Relaxed structures: Fm-3m NiSi2(111) on C2/c Nb2O5(111)

4 cells of NiSi2(111) on 1 of Nb2O5(111), with [1-21] along [1-10]; the film is strained by +4.7% and −3.9% in the plane and +0.1% along its normal. The learned potential PET-MAD placed the film on the substrate, for up to three pairs of terminations. DFT then relaxed up to 6 Å on each side of the interface, with the rest of the substrate held and the rest of the film rigid, and the same atoms of each slab alone.

The interface (24 Nb, 16 Ni, 60 O and 32 Si atoms), relaxed in r2SCAN+rVV10:
132
Lattice="6.8332 0 0 -0.3883 7.3682 0 0 0 44.8" pbc="T T F"
O -0.254 6.371 6.8
O 2.692 7.025 6.942
O 6.514 2.395 7.244
O 1.671 4.183 7.374
O 4.66 4.442 7.551
Nb -0.199 4.576 7.61
Nb 6.727 0.646 7.79
O 3.405 2.09 8.234
Nb 3.178 3.858 8.536
Nb 3.293 0.105 8.58
O 5.26 0.157 8.746
O 1.313 0.682 8.98
O -0.064 5.028 9.301
O 2.535 5.734 9.485
O 1.753 3.264 10.137
O 4.32 3.903 10.273
O 3.353 1.001 10.764
O 6.299 1.596 11.002
Nb 1.397 1.613 11.054
Nb 1.265 5.206 11.051
O 0.848 6.925 11.361
O 4.806 6.37 11.572
Nb 4.864 0.742 11.936
O -0.214 4.363 11.942
Nb 4.718 4.37 11.971
O 2.693 5.004 12.306
O 1.722 2.103 12.733
O 4.289 2.685 12.861
O 3.504 0.209 13.481
O 6.071 0.791 13.609
O 4.711 5.258 14.036
O 0.795 5.88 14.327
Nb 2.707 5.877 14.336
Nb 2.931 2.139 14.393
O 2.591 3.87 14.761
O 6.547 3.267 14.887
O 1.51 1.257 15.32
Nb 6.431 1.26 15.312
Nb 6.207 4.998 15.255
O 4.427 1.879 15.612
O 3.067 6.347 16.039
O 5.634 6.928 16.166
O 4.849 4.453 16.787
O 0.583 5.034 16.914
O 6.445 2.133 17.342
O 2.529 2.755 17.633
Nb 4.441 2.752 17.642
Nb 4.277 6.382 17.699
O 4.325 0.746 18.067
O 1.448 0.142 18.192
Nb 1.108 1.874 18.56
Nb 0.943 5.504 18.617
O 2.856 5.501 18.626
O 5.773 6.123 18.917
O 4.801 3.222 19.345
O 0.535 3.803 19.472
O 6.583 1.328 20.092
O 2.317 1.909 20.22
O 0.957 6.376 20.647
O 3.847 7.017 20.909
Nb 5.749 6.978 20.873
Nb 6.024 3.266 20.996
O 5.661 4.997 21.367
O 2.783 4.372 21.507
Nb 2.444 6.12 21.847
Nb 2.706 2.378 21.923
O 4.619 2.384 21.945
O 0.686 3.008 22.24
O 6.444 0.063 22.665
O 2.215 0.66 22.788
O 1.12 5.594 23.441
O 3.708 6.124 23.462
O 2.717 3.116 23.964
Nb 0.775 0.147 24.176
Nb 0.871 3.836 24.216
O 5.785 3.997 24.336
O 4.6 1.293 24.723
O 0.537 1.849 24.688
Nb 3.877 6.853 25.096
Nb 4.385 3.131 25.196
O 2.366 0.053 25.563
O 5.885 6.623 25.579
O 3.602 4.869 25.732
O 1.249 4.398 25.983
Si 2.531 4.59 27.097
Si 2.441 0.817 27.168
Si 5.881 2.712 27.345
Si 5.772 6.503 27.32
Ni 3.561 2.699 27.918
Ni 0.038 4.627 28.133
Ni 3.477 6.486 28.051
Ni 0.344 0.945 28.158
Si 4.678 4.605 28.733
Si 1.243 6.459 28.744
Si 4.938 0.974 28.802
Si 1.395 2.858 28.772
Si 3.635 2.796 30.268
Si 3.479 6.503 30.325
Si 0.35 0.986 30.381
Si 0.158 4.655 30.364
Ni 4.928 1.02 31.144
Ni 1.431 2.862 31.146
Ni 4.742 4.668 31.1
Ni 1.24 6.528 31.126
Si 2.708 1.044 31.888
Si 6.034 2.881 31.899
Si 2.524 4.729 31.892
Si 5.828 6.559 31.876
Si 5.005 1.048 33.446
Si 1.491 2.89 33.446
Si 4.811 4.732 33.446
Si 1.297 6.575 33.446
Ni 2.775 1.076 34.203
Ni 6.095 2.918 34.203
Ni 2.581 4.761 34.203
Ni 5.901 6.603 34.203
Si 0.535 1.099 35.001
Si 3.854 2.941 35.001
Si 0.341 4.783 35.001
Si 3.66 6.625 35.001
Si 2.746 1.059 36.56
Si 6.066 2.901 36.56
Si 2.552 4.743 36.56
Si 5.872 6.585 36.56
Ni 0.513 1.086 37.285
Ni 3.833 2.928 37.285
Ni 0.319 4.77 37.285
Ni 3.639 6.612 37.285
Si 5.114 1.104 38.045
Si 1.601 2.946 38.045
Si 4.92 4.788 38.045
Si 1.406 6.63 38.045

The slab of C2/c Nb2O5(111) alone (24 Nb and 60 O atoms), relaxed in r2SCAN+rVV10:
84
Lattice="6.8332 0 0 -0.3883 7.3682 0 0 0 33.6" pbc="T T F"
O -0.254 6.371 7.125
O 2.692 7.025 7.267
O 6.514 2.395 7.569
O 1.671 4.183 7.699
O 4.66 4.442 7.876
Nb -0.199 4.576 7.935
Nb 6.727 0.646 8.116
O 3.405 2.09 8.559
Nb 3.293 0.105 8.905
Nb 3.178 3.858 8.861
O 5.26 0.157 9.071
O 1.313 0.682 9.305
O -0.064 5.028 9.626
O 2.535 5.734 9.81
O 1.753 3.264 10.463
O 4.32 3.903 10.598
O 3.353 1.001 11.089
O 6.299 1.596 11.327
Nb 1.397 1.613 11.379
Nb 1.265 5.206 11.376
O 0.848 6.925 11.687
O 4.806 6.37 11.898
Nb 4.864 0.742 12.261
O -0.214 4.363 12.267
Nb 4.718 4.37 12.296
O 2.693 5.004 12.631
O 1.722 2.103 13.059
O 4.289 2.685 13.186
O 3.504 0.209 13.806
O 6.071 0.791 13.934
O 4.711 5.258 14.361
Nb 2.931 2.139 14.718
O 0.795 5.88 14.652
Nb 2.707 5.877 14.662
O 2.591 3.87 15.086
O 6.547 3.267 15.212
O 1.51 1.257 15.646
Nb 6.431 1.26 15.637
Nb 6.207 4.998 15.58
O 4.427 1.879 15.937
O 3.067 6.347 16.364
O 5.634 6.928 16.492
O 4.849 4.453 17.112
O 0.583 5.034 17.24
O 6.445 2.133 17.667
O 2.529 2.755 17.958
Nb 4.441 2.752 17.967
Nb 4.277 6.382 18.024
O 4.325 0.746 18.392
O 1.448 0.142 18.517
Nb 1.108 1.874 18.885
Nb 0.943 5.504 18.942
O 2.856 5.501 18.951
O 5.773 6.123 19.242
O 4.801 3.222 19.67
O 0.535 3.803 19.797
O 6.583 1.328 20.418
O 2.317 1.909 20.545
O 0.957 6.376 20.972
Nb 6.007 3.266 21.344
O 3.86 7.025 21.327
Nb 5.758 7.009 21.302
O 5.672 5.01 21.7
O 2.807 4.452 21.909
Nb 2.645 2.397 22.231
Nb 2.384 6.171 22.233
O 4.579 2.405 22.279
O 0.685 3.006 22.506
O 6.549 0.105 23.002
O 2.283 0.745 23.135
O 1.121 5.644 23.786
O 3.72 6.343 23.969
O 2.722 3.323 24.283
O 5.608 3.859 24.513
Nb 0.857 0.149 24.733
Nb 0.738 3.903 24.696
O 0.634 1.924 25.045
Nb 4.142 3.37 25.48
Nb 3.847 6.803 25.665
O 5.834 6.906 25.706
O 1.979 7.188 25.884
O 4.367 1.615 26
O 0.957 4.352 26.331
O 3.893 5.01 26.465

The strained slab of Fm-3m NiSi2(111) alone (16 Ni and 32 Si atoms), relaxed in r2SCAN+rVV10:
48
Lattice="6.8332 0 0 -0.3883 7.3682 0 0 0 24" pbc="T T F"
Si 2.518 0.869 6.672
Si 5.838 2.711 6.672
Si 2.324 4.553 6.672
Si 5.644 6.395 6.672
Ni 0.27 0.884 7.383
Ni 3.589 2.726 7.383
Ni 0.076 4.568 7.383
Ni 3.395 6.41 7.383
Si 4.868 0.911 8.093
Si 1.354 2.753 8.092
Si 4.673 4.595 8.093
Si 1.16 6.438 8.092
Si 0.27 0.895 9.662
Si 3.59 2.737 9.662
Si 0.076 4.579 9.661
Si 3.396 6.421 9.662
Ni 4.864 0.922 10.446
Ni 1.35 2.764 10.446
Ni 4.669 4.606 10.446
Ni 1.156 6.448 10.446
Si 2.632 0.954 11.225
Si 5.952 2.796 11.225
Si 2.438 4.638 11.225
Si 5.758 6.48 11.225
Si 4.911 0.943 12.775
Si 1.397 2.785 12.775
Si 4.717 4.627 12.775
Si 1.203 6.469 12.775
Ni 2.681 0.971 13.532
Ni 6.001 2.813 13.532
Ni 2.487 4.655 13.532
Ni 5.807 6.497 13.532
Si 0.441 0.993 14.33
Si 3.76 2.835 14.33
Si 0.247 4.677 14.33
Si 3.566 6.519 14.33
Si 2.652 0.953 15.889
Si 5.972 2.795 15.889
Si 2.458 4.637 15.889
Si 5.778 6.479 15.889
Ni 0.419 0.981 16.614
Ni 3.739 2.822 16.614
Ni 0.225 4.665 16.614
Ni 3.545 6.507 16.614
Si 5.02 0.998 17.374
Si 1.507 2.84 17.374
Si 4.826 4.682 17.374
Si 1.312 6.524 17.374
